Relaxed surfaces of ZnV2O6 (Pbcn)

Miller indices refer to the conventional cell with roughly a = 13.5 Å, b = 5.6 Å, c = 4.8 Å. A slab's termination, or an adsorbate's site, needn't be the most stable one. Unless it was free, the lattice is the bulk crystal's, which may come from another functional.

A (010) slab with H2O added as an adsorbate (H2O97V32Zn16), relaxed in r2SCAN with the first 48 atoms held:
147
Lattice="9.5559 0 0 0 13.5147 0 0 0 24.6175" pbc="T T F"
O 0.732 4.765 5.262
O 5.507 4.768 5.264
O 1.659 8.732 5.273
O 6.431 8.737 5.265
O 4.502 1.116 6.111
O 9.281 1.119 6.113
O 2.952 3.324 6.123
O 7.73 3.325 6.124
O 4.212 10.181 6.127
O 8.993 10.182 6.127
O 2.661 12.385 6.118
O 7.441 12.386 6.114
V 1.531 4.327 6.551
V 6.308 4.326 6.552
V 0.857 9.177 6.558
V 5.634 9.179 6.554
Zn 1.192 13.51 6.777
Zn 5.973 13.51 6.776
V 3.755 2.135 7.158
V 8.534 2.138 7.16
V 3.409 11.367 7.164
V 8.186 11.366 7.162
O 2.054 5.747 7.413
O 6.83 5.743 7.416
Zn 3.582 6.754 7.437
O 0.33 7.761 7.423
O 5.111 7.761 7.421
Zn 8.36 6.748 7.45
O 0.477 3.305 7.556
O 5.255 3.301 7.554
O 1.908 10.203 7.559
O 6.688 10.202 7.555
O 2.266 1.324 7.701
O 7.044 1.324 7.702
O 0.121 12.183 7.707
O 4.899 12.183 7.704
O 4.603 1.299 8.8
O 9.381 1.304 8.802
O 2.559 12.209 8.805
O 7.336 12.207 8.802
O 2.852 3.361 9.011
O 7.632 3.362 9.009
O 4.373 5.58 8.974
O 9.154 5.579 8.985
O 2.788 7.93 8.977
O 7.566 7.929 8.979
O 4.306 10.153 9.011
O 9.083 10.152 9.013
Zn 1.193 6.752 9.205
Zn 5.966 6.759 9.204
V 1.258 2.218 9.3
V 6.036 2.214 9.296
V 1.124 11.301 9.299
V 5.902 11.299 9.299
Zn 3.58 0.002 9.973
Zn 8.358 0.002 9.962
V 3.598 4.549 10.052
V 8.363 4.553 10.056
V 3.562 8.964 10.051
V 8.349 8.957 10.052
O 0.492 3.404 10.332
O 5.267 3.402 10.333
O 1.893 10.106 10.334
O 6.667 10.105 10.329
O 1.96 1.133 10.359
O 6.735 1.132 10.355
O 0.425 12.384 10.356
O 5.201 12.383 10.357
O 2.161 5.44 10.465
O 6.93 5.443 10.463
O 0.228 8.071 10.465
O 5.002 8.075 10.468
O 4.543 5.427 11.642
O 9.324 5.442 11.632
O 2.623 8.08 11.647
O 7.394 8.076 11.637
O 7.603 12.381 11.741
O 4.337 1.134 11.783
O 9.107 1.14 11.756
O 2.87 3.405 11.785
O 7.64 3.412 11.778
O 4.29 10.112 11.781
O 9.073 10.108 11.775
O 2.823 12.386 11.762
Zn 1.196 0.016 12.113
Zn 5.969 0.002 12.114
V 5.976 4.527 12.072
V 1.206 4.551 12.057
V 1.191 8.982 12.064
V 5.955 8.969 12.054
V 3.612 2.204 12.835
V 8.398 2.208 12.821
V 3.543 11.317 12.82
V 8.309 11.307 12.801
Zn 3.588 6.753 12.904
Zn 8.363 6.758 12.887
O 0.447 3.373 13.093
O 5.227 3.351 13.123
O 1.982 5.593 13.126
O 6.753 5.579 13.123
O 0.409 7.944 13.126
O 5.178 7.938 13.129
O 1.935 10.163 13.109
O 6.714 10.155 13.089
O 2.169 1.325 13.304
O 6.954 1.303 13.307
O 0.197 12.224 13.293
O 4.985 12.204 13.295
O 9.384 1.363 14.398
O 2.535 12.226 14.42
O 7.338 12.179 14.383
O 4.596 1.29 14.478
O 2.843 3.337 14.547
O 7.599 3.316 14.546
O 9.107 10.221 14.541
O 9.203 5.762 14.637
O 4.305 10.22 14.557
O 4.447 5.762 14.689
Zn 1.186 6.762 14.663
Zn 5.986 6.755 14.659
O 2.717 7.767 14.731
O 7.511 7.772 14.659
V 1.313 2.211 14.929
V 1.042 11.421 14.916
V 5.85 11.355 14.918
V 6.087 2.121 14.95
Zn 8.35 0.018 15.332
V 8.63 4.374 15.521
V 8.068 9.172 15.528
V 3.908 4.346 15.553
V 3.24 9.207 15.557
Zn 3.552 13.488 15.594
O 6.875 1.126 15.995
O 2.032 1.217 15.996
O 5.31 3.329 15.992
O 0.497 3.388 15.97
O 1.838 10.23 15.977
O 6.65 10.164 15.964
O 0.293 12.432 15.992
O 5.18 12.384 15.981
O 3.107 4.797 16.838
O 7.813 4.861 16.786
O 8.878 8.712 16.808
O 4.017 8.827 16.882
O 2.975 12.76 17.499
H 2.011 12.776 17.577
H 3.249 11.859 17.705

A (010) slab with H2O added as an adsorbate (H2O97V32Zn16), relaxed in r2SCAN with the first 48 atoms held:
147
Lattice="9.5559 0 0 0 13.5147 0 0 0 24.6175" pbc="T T F"
O 0.732 4.765 5.262
O 5.507 4.768 5.264
O 1.659 8.732 5.273
O 6.431 8.737 5.265
O 4.502 1.116 6.111
O 9.281 1.119 6.113
O 2.952 3.324 6.123
O 7.73 3.325 6.124
O 4.212 10.181 6.127
O 8.993 10.182 6.127
O 2.661 12.385 6.118
O 7.441 12.386 6.114
V 1.531 4.327 6.551
V 6.308 4.326 6.552
V 0.857 9.177 6.558
V 5.634 9.179 6.554
Zn 1.192 13.51 6.777
Zn 5.973 13.51 6.776
V 3.755 2.135 7.158
V 8.534 2.138 7.16
V 3.409 11.367 7.164
V 8.186 11.366 7.162
O 2.054 5.747 7.413
O 6.83 5.743 7.416
Zn 3.582 6.754 7.437
O 0.33 7.761 7.423
O 5.111 7.761 7.421
Zn 8.36 6.748 7.45
O 0.477 3.305 7.556
O 5.255 3.301 7.554
O 1.908 10.203 7.559
O 6.688 10.202 7.555
O 2.266 1.324 7.701
O 7.044 1.324 7.702
O 0.121 12.183 7.707
O 4.899 12.183 7.704
O 4.603 1.299 8.8
O 9.381 1.304 8.802
O 2.559 12.209 8.805
O 7.336 12.207 8.802
O 2.852 3.361 9.011
O 7.632 3.362 9.009
O 4.373 5.58 8.974
O 9.154 5.579 8.985
O 2.788 7.93 8.977
O 7.566 7.929 8.979
O 4.306 10.153 9.011
O 9.083 10.152 9.013
Zn 1.194 6.754 9.212
Zn 5.968 6.756 9.206
V 1.259 2.213 9.301
V 6.036 2.212 9.296
V 1.125 11.302 9.302
V 5.901 11.298 9.299
V 3.599 4.546 10.048
V 3.559 8.963 10.05
Zn 3.578 13.513 9.972
Zn 8.362 13.512 9.967
V 8.375 4.545 10.054
V 8.344 8.963 10.05
O 0.488 3.401 10.329
O 5.265 3.405 10.327
O 1.894 10.111 10.325
O 6.672 10.102 10.33
O 1.961 1.135 10.36
O 6.74 1.133 10.356
O 0.423 12.379 10.364
O 5.202 12.379 10.36
O 2.161 5.436 10.475
O 6.935 5.436 10.473
O 0.224 8.072 10.472
O 5.002 8.074 10.469
O 4.539 5.441 11.645
O 9.33 5.432 11.634
O 2.605 8.084 11.619
O 7.403 8.066 11.647
O 4.346 1.136 11.755
O 9.128 1.127 11.762
O 2.878 3.405 11.786
O 7.657 3.407 11.785
O 4.282 10.106 11.782
O 9.063 10.101 11.787
O 2.813 12.386 11.76
O 7.597 12.374 11.756
V 1.212 4.551 12.07
V 5.981 4.552 12.063
V 1.165 8.964 12.07
V 5.963 8.957 12.056
Zn 5.971 13.513 12.128
Zn 1.192 13.509 12.155
V 3.652 2.217 12.815
V 8.423 2.211 12.812
V 3.52 11.299 12.809
V 8.291 11.296 12.818
Zn 8.365 6.749 12.897
Zn 3.568 6.766 12.862
O 0.463 3.347 13.099
O 5.237 3.36 13.098
O 6.733 5.592 13.138
O 5.203 7.912 13.124
O 6.702 10.148 13.097
O 1.919 10.164 13.095
O 1.977 5.573 13.153
O 0.412 7.935 13.154
O 2.215 1.309 13.326
O 6.988 1.293 13.31
O 0.17 12.196 13.328
O 4.957 12.216 13.307
O 4.653 1.321 14.414
O 9.43 1.328 14.424
O 2.513 12.175 14.421
O 7.296 12.181 14.413
O 7.625 3.293 14.549
O 9.177 5.719 14.538
O 2.789 7.801 14.492
O 4.314 10.218 14.535
O 2.88 3.318 14.575
O 9.072 10.179 14.582
Zn 1.204 6.761 14.749
Zn 5.95 6.769 14.696
O 7.488 7.772 14.731
O 4.444 5.725 14.769
V 5.794 11.385 14.945
V 6.15 2.116 14.953
V 1.357 2.158 14.95
V 1.041 11.333 14.961
Zn 3.561 0.009 15.335
Zn 8.391 13.488 15.339
V 8.682 4.367 15.487
V 3.281 9.126 15.477
V 3.927 4.309 15.607
V 8.009 9.181 15.591
O 2.101 1.146 16.011
O 6.904 1.098 15.995
O 5.343 3.301 16.006
O 0.559 3.383 15.952
O 1.852 10.122 15.96
O 6.596 10.193 15.991
O 0.292 12.349 16.015
O 5.045 12.399 15.993
O 4.126 8.581 16.704
O 7.903 4.898 16.764
O 1.33 6.845 16.762
O 3.119 4.738 16.918
O 8.785 8.722 16.906
H 1.825 6.134 17.207
H 0.567 7.152 17.274

A (010) slab with NH3 added as an adsorbate (H3NO96V32Zn16), relaxed in r2SCAN with the first 48 atoms held:
148
Lattice="9.5559 0 0 0 13.5147 0 0 0 24.6175" pbc="T T F"
O 0.732 4.765 5.262
O 5.507 4.768 5.264
O 1.659 8.732 5.273
O 6.431 8.737 5.265
O 4.502 1.116 6.111
O 9.281 1.119 6.113
O 2.952 3.324 6.123
O 7.73 3.325 6.124
O 4.212 10.181 6.127
O 8.993 10.182 6.127
O 2.661 12.385 6.118
O 7.441 12.386 6.114
V 1.531 4.327 6.551
V 6.308 4.326 6.552
V 0.857 9.177 6.558
V 5.634 9.179 6.554
Zn 1.192 13.51 6.777
Zn 5.973 13.51 6.776
V 3.755 2.135 7.158
V 8.534 2.138 7.16
V 3.409 11.367 7.164
V 8.186 11.366 7.162
O 2.054 5.747 7.413
O 6.83 5.743 7.416
Zn 3.582 6.754 7.437
O 0.33 7.761 7.423
O 5.111 7.761 7.421
Zn 8.36 6.748 7.45
O 0.477 3.305 7.556
O 5.255 3.301 7.554
O 1.908 10.203 7.559
O 6.688 10.202 7.555
O 2.266 1.324 7.701
O 7.044 1.324 7.702
O 0.121 12.183 7.707
O 4.899 12.183 7.704
O 4.603 1.299 8.8
O 9.381 1.304 8.802
O 2.559 12.209 8.805
O 7.336 12.207 8.802
O 2.852 3.361 9.011
O 7.632 3.362 9.009
O 4.373 5.58 8.974
O 9.154 5.579 8.985
O 2.788 7.93 8.977
O 7.566 7.929 8.979
O 4.306 10.153 9.011
O 9.083 10.152 9.013
Zn 1.193 6.758 9.229
Zn 5.969 6.753 9.222
V 1.263 2.208 9.301
V 6.038 2.21 9.297
V 1.124 11.302 9.306
V 5.905 11.298 9.299
Zn 8.368 0.002 9.968
V 3.604 4.542 10.048
V 3.547 8.976 10.044
V 8.33 8.97 10.049
Zn 3.576 13.511 9.964
V 8.389 4.541 10.056
O 0.489 3.393 10.329
O 5.265 3.401 10.326
O 1.896 10.116 10.323
O 6.679 10.109 10.322
O 1.961 1.13 10.364
O 6.745 1.131 10.358
O 0.419 12.377 10.37
O 5.197 12.376 10.364
O 2.168 5.434 10.483
O 6.948 5.434 10.497
O 0.21 8.066 10.5
O 4.986 8.074 10.474
O 4.522 5.434 11.632
O 9.359 5.411 11.614
O 2.575 8.084 11.609
O 7.38 8.071 11.622
O 4.351 1.126 11.742
O 9.126 1.136 11.771
O 2.885 3.399 11.812
O 7.658 3.415 11.829
O 4.271 10.092 11.786
O 9.068 10.065 11.812
O 2.791 12.373 11.779
O 7.603 12.356 11.76
V 1.24 4.533 12.085
V 5.972 4.549 12.08
V 1.124 8.93 12.113
V 5.913 8.937 12.083
Zn 5.97 13.492 12.111
Zn 1.18 0.008 12.177
Zn 3.555 6.8 12.731
V 3.683 2.188 12.831
V 8.427 2.214 12.843
Zn 8.294 6.786 12.781
V 3.511 11.294 12.82
V 8.272 11.274 12.831
O 0.507 3.319 13.096
O 5.228 3.373 13.11
O 5.179 7.89 13.109
O 1.916 10.116 13.115
O 6.691 10.141 13.117
O 2.012 5.571 13.178
O 6.625 5.608 13.18
O 0.452 7.868 13.23
O 2.25 1.305 13.35
O 6.988 1.261 13.302
O 0.175 12.168 13.335
O 4.949 12.199 13.299
O 8.966 5.529 14.21
O 4.686 1.331 14.404
O 9.456 1.259 14.396
O 2.52 12.141 14.433
O 7.305 12.162 14.41
O 4.305 10.184 14.541
O 7.693 3.2 14.61
O 9.066 10.161 14.569
O 2.889 3.332 14.682
O 2.925 7.603 14.672
O 7.467 7.755 14.677
Zn 1.198 6.656 14.767
V 1.032 11.306 14.94
V 5.804 11.354 14.941
V 1.328 2.138 14.989
V 6.266 2.061 14.95
Zn 6.393 6.26 15.127
H 3.885 6.574 15.222
Zn 3.574 0.021 15.312
O 4.533 5.789 15.269
Zn 8.434 13.436 15.348
V 8.723 4.562 15.528
V 3.292 9.118 15.516
V 7.991 9.141 15.551
V 3.936 4.13 15.83
O 1.826 10.044 15.919
O 6.94 1.009 16.007
O 2.097 1.116 16.028
O 0.461 3.282 15.962
O 6.583 10.17 15.985
O 0.316 12.303 16.031
O 5.038 12.375 15.972
O 5.393 3.212 16.06
O 7.444 5.173 16.388
N 0.574 5.886 16.441
O 4.07 8.727 16.833
O 8.741 8.661 16.867
H 1.249 5.411 17.035
H 0.101 6.591 17.007
O 3.161 4.294 17.194

A (010) slab with NH3 added as an adsorbate (H3NO96V32Zn16), relaxed in r2SCAN with the first 48 atoms held:
148
Lattice="9.5559 0 0 0 13.5147 0 0 0 24.6175" pbc="T T F"
O 0.732 4.765 5.262
O 5.507 4.768 5.264
O 1.659 8.732 5.273
O 6.431 8.737 5.265
O 4.502 1.116 6.111
O 9.281 1.119 6.113
O 2.952 3.324 6.123
O 7.73 3.325 6.124
O 4.212 10.181 6.127
O 8.993 10.182 6.127
O 2.661 12.385 6.118
O 7.441 12.386 6.114
V 1.531 4.327 6.551
V 6.308 4.326 6.552
V 0.857 9.177 6.558
V 5.634 9.179 6.554
Zn 1.192 13.51 6.777
Zn 5.973 13.51 6.776
V 3.755 2.135 7.158
V 8.534 2.138 7.16
V 3.409 11.367 7.164
V 8.186 11.366 7.162
O 2.054 5.747 7.413
O 6.83 5.743 7.416
Zn 3.582 6.754 7.437
O 0.33 7.761 7.423
O 5.111 7.761 7.421
Zn 8.36 6.748 7.45
O 0.477 3.305 7.556
O 5.255 3.301 7.554
O 1.908 10.203 7.559
O 6.688 10.202 7.555
O 2.266 1.324 7.701
O 7.044 1.324 7.702
O 0.121 12.183 7.707
O 4.899 12.183 7.704
O 4.603 1.299 8.8
O 9.381 1.304 8.802
O 2.559 12.209 8.805
O 7.336 12.207 8.802
O 2.852 3.361 9.011
O 7.632 3.362 9.009
O 4.373 5.58 8.974
O 9.154 5.579 8.985
O 2.788 7.93 8.977
O 7.566 7.929 8.979
O 4.306 10.153 9.011
O 9.083 10.152 9.013
Zn 1.194 6.752 9.206
Zn 5.966 6.761 9.202
V 1.259 2.215 9.299
V 6.036 2.212 9.294
V 1.124 11.298 9.3
V 5.903 11.295 9.301
V 3.599 4.548 10.05
Zn 3.582 13.512 9.971
Zn 8.359 13.51 9.961
V 8.361 4.553 10.054
V 3.562 8.962 10.052
V 8.354 8.952 10.054
O 0.494 3.405 10.33
O 5.265 3.403 10.331
O 1.894 10.109 10.339
O 6.668 10.106 10.33
O 1.961 1.128 10.355
O 6.734 1.128 10.351
O 0.428 12.382 10.359
O 5.202 12.38 10.361
O 2.159 5.438 10.467
O 6.928 5.443 10.461
O 0.232 8.07 10.464
O 5 8.073 10.465
O 4.537 5.429 11.645
O 9.323 5.441 11.636
O 2.622 8.09 11.647
O 7.395 8.071 11.627
O 9.111 1.133 11.734
O 4.334 1.125 11.766
O 2.87 3.4 11.783
O 7.641 3.409 11.767
O 4.296 10.11 11.788
O 9.083 10.103 11.781
O 2.829 12.379 11.796
O 7.614 12.371 11.76
Zn 1.195 0.001 12.109
V 1.204 4.547 12.052
V 5.969 4.527 12.064
V 1.191 8.994 12.076
V 5.956 8.962 12.056
Zn 5.962 13.491 12.109
V 3.613 2.194 12.823
V 8.401 2.201 12.795
V 3.558 11.308 12.843
V 8.328 11.306 12.824
Zn 3.575 6.757 12.905
Zn 8.355 6.757 12.881
O 5.223 3.348 13.112
O 0.443 3.361 13.082
O 1.984 5.576 13.13
O 6.749 5.567 13.122
O 0.412 7.939 13.122
O 5.181 7.918 13.124
O 6.719 10.136 13.09
O 1.94 10.168 13.133
O 2.166 1.314 13.295
O 6.955 1.289 13.281
O 0.216 12.216 13.309
O 5.002 12.185 13.311
O 4.618 1.28 14.427
O 9.358 1.347 14.369
O 7.342 12.144 14.398
O 7.596 3.3 14.532
O 4.32 10.171 14.547
O 9.127 10.199 14.545
O 2.58 12.241 14.504
O 2.85 3.294 14.566
O 9.202 5.746 14.645
O 7.519 7.749 14.625
O 4.449 5.742 14.736
Zn 5.979 6.749 14.659
Zn 1.175 6.757 14.655
O 2.716 7.749 14.699
V 6.113 2.091 14.911
V 1.291 2.175 14.907
V 5.86 11.289 14.928
V 1.087 11.409 14.948
Zn 8.368 13.497 15.324
V 8.629 4.354 15.516
V 8.104 9.132 15.512
V 3.921 4.305 15.562
V 3.251 9.169 15.555
Zn 3.62 0.052 15.657
O 1.915 1.134 15.978
O 6.871 1.084 15.981
O 5.318 3.275 15.98
O 0.489 3.367 15.958
O 6.679 10.106 15.968
O 1.856 10.193 15.994
O 5.153 12.266 16.01
O 0.285 12.394 15.997
O 7.816 4.825 16.793
O 8.922 8.636 16.775
O 4.048 8.731 16.849
O 3.147 4.69 16.89
N 4.114 0.741 17.566
H 5.122 0.832 17.635
H 3.697 1.643 17.769
H 3.815 0.095 18.289

A (010) slab with NH3 added as an adsorbate (H3NO96V32Zn16), relaxed in r2SCAN with the first 48 atoms held:
148
Lattice="9.5559 0 0 0 13.5147 0 0 0 24.6175" pbc="T T F"
O 0.732 4.765 5.262
O 5.507 4.768 5.264
O 1.659 8.732 5.273
O 6.431 8.737 5.265
O 4.502 1.116 6.111
O 9.281 1.119 6.113
O 2.952 3.324 6.123
O 7.73 3.325 6.124
O 4.212 10.181 6.127
O 8.993 10.182 6.127
O 2.661 12.385 6.118
O 7.441 12.386 6.114
V 1.531 4.327 6.551
V 6.308 4.326 6.552
V 0.857 9.177 6.558
V 5.634 9.179 6.554
Zn 1.192 13.51 6.777
Zn 5.973 13.51 6.776
V 3.755 2.135 7.158
V 8.534 2.138 7.16
V 3.409 11.367 7.164
V 8.186 11.366 7.162
O 2.054 5.747 7.413
O 6.83 5.743 7.416
Zn 3.582 6.754 7.437
O 0.33 7.761 7.423
O 5.111 7.761 7.421
Zn 8.36 6.748 7.45
O 0.477 3.305 7.556
O 5.255 3.301 7.554
O 1.908 10.203 7.559
O 6.688 10.202 7.555
O 2.266 1.324 7.701
O 7.044 1.324 7.702
O 0.121 12.183 7.707
O 4.899 12.183 7.704
O 4.603 1.299 8.8
O 9.381 1.304 8.802
O 2.559 12.209 8.805
O 7.336 12.207 8.802
O 2.852 3.361 9.011
O 7.632 3.362 9.009
O 4.373 5.58 8.974
O 9.154 5.579 8.985
O 2.788 7.93 8.977
O 7.566 7.929 8.979
O 4.306 10.153 9.011
O 9.083 10.152 9.013
Zn 1.193 6.754 9.216
Zn 5.968 6.756 9.208
V 1.257 2.214 9.301
V 6.035 2.214 9.295
V 1.127 11.3 9.302
V 5.902 11.297 9.299
Zn 3.577 0 9.969
V 3.598 4.545 10.047
V 8.342 8.965 10.049
Zn 8.362 13.512 9.966
V 8.376 4.545 10.054
V 3.558 8.963 10.051
O 0.487 3.401 10.325
O 5.263 3.408 10.327
O 1.898 10.11 10.321
O 6.675 10.1 10.329
O 1.961 1.136 10.36
O 6.739 1.134 10.354
O 0.422 12.377 10.364
O 5.201 12.378 10.358
O 2.161 5.438 10.481
O 6.934 5.436 10.473
O 0.224 8.074 10.479
O 5.003 8.075 10.472
O 9.333 5.434 11.632
O 2.606 8.079 11.622
O 4.537 5.447 11.651
O 7.404 8.061 11.654
O 4.347 1.139 11.752
O 9.129 1.126 11.752
O 2.879 3.411 11.786
O 7.659 3.408 11.779
O 4.28 10.105 11.78
O 9.061 10.098 11.785
O 2.812 12.386 11.752
O 7.592 12.37 11.753
V 1.218 4.562 12.079
V 5.979 4.56 12.06
V 1.161 8.949 12.078
V 5.962 8.949 12.058
Zn 1.191 13.511 12.145
Zn 5.967 13.509 12.122
V 3.651 2.22 12.811
V 8.426 2.213 12.801
V 3.509 11.293 12.8
V 8.285 11.288 12.812
Zn 8.384 6.746 12.905
Zn 3.556 6.768 12.885
O 0.466 3.346 13.093
O 5.237 3.364 13.094
O 6.737 5.595 13.138
O 5.2 7.913 13.133
O 6.701 10.146 13.092
O 1.918 10.168 13.092
O 1.968 5.575 13.177
O 0.42 7.935 13.169
O 2.216 1.307 13.321
O 6.991 1.288 13.296
O 0.165 12.202 13.321
O 4.947 12.217 13.304
O 4.655 1.314 14.406
O 9.435 1.331 14.416
O 2.504 12.179 14.42
O 7.284 12.192 14.408
O 7.628 3.28 14.527
O 9.179 5.707 14.521
O 2.757 7.814 14.498
O 4.311 10.225 14.536
O 2.888 3.31 14.564
O 9.047 10.197 14.564
Zn 5.964 6.755 14.692
O 4.434 5.748 14.789
O 7.494 7.767 14.772
V 6.158 2.098 14.936
V 1.362 2.16 14.94
Zn 1.223 6.711 14.89
V 1.02 11.352 14.939
V 5.781 11.41 14.936
Zn 3.551 0.016 15.333
Zn 8.39 13.494 15.331
V 8.679 4.355 15.463
V 3.249 9.152 15.457
V 3.954 4.291 15.595
V 7.985 9.212 15.591
O 0.568 3.397 15.94
O 1.81 10.113 15.934
O 2.096 1.15 16.009
O 6.91 1.091 15.99
O 5.38 3.298 15.983
O 6.565 10.206 15.983
O 0.285 12.359 16.01
O 5.033 12.416 15.994
O 7.92 4.892 16.752
O 3.984 8.586 16.752
O 3.19 4.654 16.938
N 1.257 6.757 16.919
O 8.753 8.829 16.932
H 1.071 5.85 17.338
H 2.171 7.044 17.262
H 0.555 7.422 17.251

A (010) slab with OH added as an adsorbate (HO97V32Zn16, net moment 1 μB), relaxed in r2SCAN with the first 72 atoms held:
146
Lattice="9.5559 0 0 0 13.5147 0 0 0 24.6175" pbc="T T F"
O 0.734 4.769 5.265
O 5.512 4.769 5.265
O 1.655 8.746 5.265
O 6.433 8.746 5.265
O 4.504 1.122 6.118
O 9.282 1.122 6.118
O 2.955 3.33 6.131
O 7.733 3.33 6.131
O 4.212 10.185 6.131
O 8.99 10.185 6.131
O 2.662 12.392 6.118
O 7.44 12.392 6.118
V 1.532 4.331 6.555
V 6.31 4.331 6.555
V 0.857 9.184 6.555
V 5.635 9.184 6.555
Zn 1.194 0 6.78
Zn 5.972 0 6.78
V 3.759 2.142 7.165
V 8.536 2.142 7.165
V 3.408 11.372 7.165
V 8.186 11.372 7.165
O 2.055 5.75 7.418
O 6.833 5.75 7.418
Zn 3.583 6.757 7.447
Zn 8.361 6.757 7.447
O 0.334 7.765 7.418
O 5.112 7.765 7.418
O 0.481 3.307 7.559
O 5.259 3.307 7.559
O 1.908 10.208 7.559
O 6.686 10.208 7.559
O 2.268 1.329 7.707
O 7.045 1.329 7.707
O 0.121 12.186 7.707
O 4.899 12.186 7.707
O 4.605 1.306 8.808
O 9.382 1.306 8.808
O 2.562 12.209 8.808
O 7.34 12.209 8.808
O 2.858 3.363 9.018
O 7.636 3.363 9.018
O 4.377 5.584 8.982
O 9.155 5.584 8.982
O 2.79 7.931 8.982
O 7.568 7.931 8.982
O 4.309 10.152 9.018
O 9.087 10.152 9.018
Zn 1.194 6.757 9.206
Zn 5.972 6.757 9.206
V 1.262 2.214 9.303
V 6.04 2.214 9.303
V 1.127 11.3 9.303
V 5.904 11.3 9.303
Zn 3.583 0 9.976
Zn 8.361 0 9.976
V 3.6 4.551 10.056
V 8.378 4.551 10.056
V 3.566 8.964 10.056
V 8.344 8.964 10.056
O 0.498 3.41 10.334
O 5.276 3.41 10.334
O 1.891 10.105 10.334
O 6.669 10.105 10.334
O 1.965 1.134 10.361
O 6.742 1.134 10.361
O 0.424 12.38 10.361
O 5.202 12.38 10.361
O 2.164 5.442 10.471
O 6.942 5.442 10.471
O 0.225 8.073 10.471
O 5.003 8.073 10.471
O 9.342 5.442 11.621
O 7.391 8.092 11.617
O 4.54 5.439 11.664
O 2.613 8.063 11.662
O 4.358 1.136 11.773
O 9.136 1.129 11.751
O 2.894 3.407 11.781
O 7.676 3.415 11.792
O 4.278 10.105 11.784
O 9.056 10.105 11.786
O 2.807 12.381 11.764
O 7.592 12.381 11.759
V 5.978 4.549 12.063
V 1.225 4.573 12.055
V 1.196 8.942 12.062
V 5.925 8.971 12.078
Zn 5.982 13.511 12.138
Zn 1.189 13.5 12.166
V 3.644 2.219 12.817
V 8.464 2.227 12.805
Zn 8.273 6.822 12.803
V 3.514 11.304 12.823
V 8.277 11.279 12.811
O 0.501 3.338 13.081
O 5.249 3.356 13.12
O 2.01 5.58 13.142
O 6.729 5.581 13.143
Zn 3.677 6.711 13.08
O 5.205 7.942 13.122
O 1.914 10.144 13.093
O 6.702 10.161 13.123
O 0.387 7.917 13.158
O 2.221 1.311 13.33
O 7.003 1.327 13.312
O 0.159 12.204 13.332
O 4.943 12.216 13.308
O 9.115 5.64 14.289
O 4.659 1.311 14.44
O 9.436 1.328 14.407
O 2.496 12.174 14.413
O 7.273 12.197 14.422
O 4.286 10.21 14.549
O 2.87 3.335 14.572
O 7.73 3.328 14.566
O 2.733 7.735 14.646
O 9.054 10.195 14.555
Zn 1.098 6.794 14.655
O 7.452 7.74 14.706
O 4.553 5.742 14.822
V 6.155 2.107 14.914
V 1 11.349 14.949
V 1.338 2.182 14.965
V 5.79 11.376 14.959
Zn 6.354 6.254 15.135
Zn 3.544 13.507 15.348
Zn 8.386 13.491 15.324
V 8.682 4.476 15.495
V 3.25 9.149 15.529
V 7.98 9.162 15.542
V 3.952 4.303 15.59
O 1.814 10.136 15.949
O 6.92 1.127 15.979
O 2.092 1.161 16.006
O 0.455 3.325 15.996
O 5.375 3.316 15.979
O 6.571 10.186 15.99
O 0.279 12.366 16.019
O 5.024 12.394 16
O 0.695 5.913 16.343
O 7.503 5.173 16.411
H 1.494 5.424 16.663
O 4.022 8.712 16.834
O 8.755 8.728 16.848
O 3.133 4.701 16.904
